Relaxed structures from a DFT study of the aqueous cleavage of the Si-Ge bond of Si(GeH3)2(OH)-GeH3 (a cluster model of SiGe) by water; 3 further explicit waters

They can include metastable forms and fragments. Learned potentials proposed many of the starting structures.

The reactants' complex (3 Ge, 18 H, 5 O and 1 Si atoms, singlet), relaxed in B3LYP-D4 in a continuum of water:
27
pbc="F F F"
O -0.444 0.289 1.296
Si 1.105 0.282 0.662
Ge 1.42 -1.556 -0.847
Ge 1.413 2.334 -0.534
Ge 2.716 0.123 2.432
O -2.521 -1.988 -1.336
O -2.24 1.963 0.078
O -1.852 0.511 -2.222
O -1.723 -2.023 1.252
H -0.923 -0.592 1.332
H 1.083 -2.909 -0.182
H 0.551 -1.416 -2.114
H 2.899 -1.602 -1.29
H 0.654 2.327 -1.878
H 0.912 3.541 0.29
H 2.912 2.547 -0.833
H 2.536 -1.185 3.235
H 4.151 0.137 1.862
H 2.585 1.303 3.421
H -2.033 -2.06 0.308
H -2.3 -1.084 -1.68
H -1.848 2.849 0.056
H -1.606 1.419 0.605
H -3.48 -2.072 -1.442
H -1.987 1.101 -1.439
H -1.087 -2.75 1.336
H -0.893 0.513 -2.367

The products' complex (3 Ge, 18 H, 5 O and 1 Si atoms, singlet), relaxed in B3LYP-D4 in a continuum of water:
27
pbc="F F F"
O 0.056 -1.171 0.48
Si 0.7 -0.436 -0.866
Ge -0.44 -1.172 -2.836
Ge 3.028 -0.993 -0.788
Ge -2.551 1.998 0.743
O -2.539 -1.845 0.334
O 0.897 0.014 2.832
O 0.504 1.203 -0.816
O 1.524 2.292 1.435
H -0.912 -1.407 0.463
H 0.265 -0.66 -4.11
H -0.479 -2.713 -2.905
H -1.896 -0.658 -2.861
H 3.812 -0.306 -1.928
H 3.251 -2.516 -0.919
H 3.659 -0.542 0.55
H -3.889 2.43 1.372
H -1.784 3.246 0.277
H -2.834 1.088 -0.465
H -2.637 -2.577 -0.296
H -3.008 -1.103 -0.08
H 0.575 -0.498 2.053
H 1.38 1.512 2.028
H -1.723 1.234 1.786
H 2.487 2.393 1.38
H 0.896 1.675 -0.031
H 1.657 -0.488 3.165

An intermediate (3 Ge, 18 H, 5 O and 1 Si atoms, singlet), relaxed in B3LYP-D4 in a continuum of water:
27
pbc="F F F"
O -0.313 1.422 0.708
Si -0.848 -0.325 0.526
Ge 1.444 -1.035 0.727
Ge -2.145 -0.314 2.553
Ge -1.529 -2.813 0.12
O -1.581 0.11 -0.967
O 1.212 2.417 -0.962
O 3.661 1.491 -0.986
O -0.148 1.385 -2.901
H -1.049 2.055 0.742
H 2.09 -1.25 -0.668
H 1.525 -2.404 1.446
H 2.39 -0.071 1.491
H -3.595 -0.81 2.315
H -2.26 1.061 3.264
H -1.527 -1.293 3.582
H -0.632 -3.654 -0.856
H -1.539 -3.715 1.4
H -2.963 -3.071 -0.471
H -2.094 -0.599 -1.381
H 0.596 1.979 -0.186
H 2.149 2.038 -0.931
H 0.769 2.09 -1.819
H 4.198 1.843 -0.258
H 3.65 0.53 -0.842
H -0.712 2.013 -3.38
H -0.749 0.917 -2.265

An intermediate (3 Ge, 18 H, 5 O and 1 Si atoms, singlet), relaxed in B3LYP-D4 in a continuum of water:
27
pbc="F F F"
O 1.08 0.628 -1.418
Si 0.132 -0.582 -0.512
Ge -0.541 -1.76 -2.515
Ge 2.06 -1.397 0.69
Ge -1.446 -1.979 0.892
O 0.003 3.319 -0.155
O -2.608 1.116 1.872
O -0.726 0.877 0.104
O 2.586 2.489 -0.166
H 1.66 0.208 -2.07
H -1.844 -1.134 -3.079
H -0.857 -3.254 -2.264
H 0.493 -1.705 -3.671
H 1.868 -2.779 1.361
H 2.4 -0.404 1.834
H 3.342 -1.492 -0.179
H -1.418 -1.76 2.441
H -1.065 -3.482 0.729
H -2.972 -1.946 0.553
H 0.985 3.226 -0.055
H -0.296 3.817 0.621
H -3.478 0.86 1.524
H -1.466 0.874 0.796
H -2.478 0.547 2.648
H -0.426 1.85 -0.054
H 2.126 1.728 -0.612
H 2.885 2.135 0.685

An intermediate (3 Ge, 18 H, 5 O and 1 Si atoms, singlet), relaxed in B3LYP-D4 in a continuum of water:
27
pbc="F F F"
O 0.339 1.482 -0.397
Si -1.222 0.877 -0.397
Ge -2.662 2.618 -1.172
Ge -1.741 0.028 1.787
Ge 2.461 -0.184 2.059
O -0.313 -2.709 -0.557
O 2.164 -1.797 -0.646
O -1.344 -0.335 -1.515
O 2.073 0.265 -2.179
H 0.876 1.352 0.414
H -2.237 3.103 -2.575
H -2.615 3.825 -0.213
H -4.123 2.129 -1.255
H -1.435 1.055 2.896
H -0.934 -1.256 2.082
H -3.24 -0.33 1.868
H 3.805 0.465 2.603
H 1.848 -0.571 3.471
H 1.666 1.201 1.925
H 1.24 -2.198 -0.619
H -0.612 -2.804 0.363
H 2.309 -1.328 0.309
H -0.507 -3.558 -0.987
H 1.641 0.11 -3.034
H -1.009 -1.225 -1.254
H 2.134 -1.019 -1.319
H 1.434 0.804 -1.656
